Relaxed structures: In0.25Al0.1875Ga0.5625As/In0.4375Al0.1875Ga0.375As on GaAs(001)

Each layer is strained to the substrate's lattice, and an alloy is one quasirandom cell.

A superlattice of the two layers (Al10As48Ga19In19), relaxed in r2SCAN:
96
Lattice="7.9917 0 0 0 7.9917 0 0 0 35.6852" pbc="T T T"
In 4.023 0.039 0.739
Ga 7.976 3.984 0.746
In 7.966 0.046 0.782
Ga 4.015 3.982 0.781
As 1.979 4.055 2.138
As 6.019 3.97 2.225
As 2.01 7.91 2.332
As 5.982 0.025 2.433
Ga 1.976 5.93 3.705
Al 6.012 5.942 3.701
In 1.974 2.044 3.757
Al 6.016 2.05 3.754
As 3.996 5.879 5.076
As 4.093 2.103 5.198
As 7.988 5.972 5.171
As 7.896 1.996 5.292
Ga 4.005 4.023 6.634
Ga 7.979 4.012 6.639
In 4.007 7.956 6.63
Ga 7.98 7.955 6.654
As 1.999 3.999 8.026
As 5.989 4.005 8.044
As 1.912 7.987 8.152
As 6.081 7.977 8.175
Ga 1.983 2.045 9.5
Al 6.004 2.042 9.499
Ga 1.982 5.947 9.496
Ga 6.003 5.943 9.492
As 3.997 2.078 10.898
As 7.986 2.109 10.917
As 4.005 5.921 10.87
As 7.977 5.887 10.888
Ga 4.008 4.02 12.378
Ga 7.975 4.019 12.414
In 4.02 7.977 12.44
In 7.967 7.976 12.395
As 2.002 4.092 13.774
As 5.985 4.009 13.855
As 1.976 7.883 13.99
As 6.019 7.989 14.085
In 1.977 2.055 15.362
Al 6.007 2.062 15.354
Ga 1.979 5.924 15.389
Al 6.003 5.938 15.387
As 4.096 2.031 16.801
As 7.987 5.879 16.841
As 3.991 5.96 16.765
As 7.887 2.103 16.876
In 4.006 0.005 18.374
In 4.003 3.996 18.441
Ga 7.977 3.984 18.378
In 7.978 7.989 18.375
As 1.873 3.899 19.901
As 6.113 3.927 19.922
As 1.996 0.092 19.998
As 5.992 0.068 20.02
Al 6.027 2.029 21.429
Al 1.956 2.027 21.455
In 1.952 5.961 21.465
In 6.033 5.961 21.502
As 4.009 2.112 22.801
As 7.969 1.999 22.924
As 3.985 5.894 23.039
As 0.006 6.001 23.155
In 4.019 0.07 24.426
Ga 7.973 0.06 24.441
Ga 4.016 3.937 24.426
Ga 7.98 3.942 24.432
As 2.001 3.88 25.794
As 1.895 0.11 25.896
As 6.002 3.971 25.879
As 6.1 0.006 25.983
Al 1.964 2.027 27.337
Ga 6.036 2.02 27.344
In 1.967 5.961 27.338
Ga 6.042 5.954 27.347
As 3.993 1.988 28.65
As 0.009 2.095 28.787
As 4.099 6.014 28.791
As 7.906 5.898 28.924
In 4.007 3.948 30.32
In 4.015 0.063 30.372
In 7.979 0.052 30.387
Ga 7.975 3.943 30.357
As 1.911 3.896 31.835
As 6.076 3.859 31.853
As 2.008 0.102 32.004
As 5.989 0.127 32.027
Al 1.986 2.06 33.433
In 1.984 5.939 33.426
In 6.006 5.932 33.379
Al 6.006 2.059 33.47
As 0.008 2.101 34.878
As 3.989 2.13 34.861
As 4.02 5.89 35.001
As 7.966 5.92 35.022
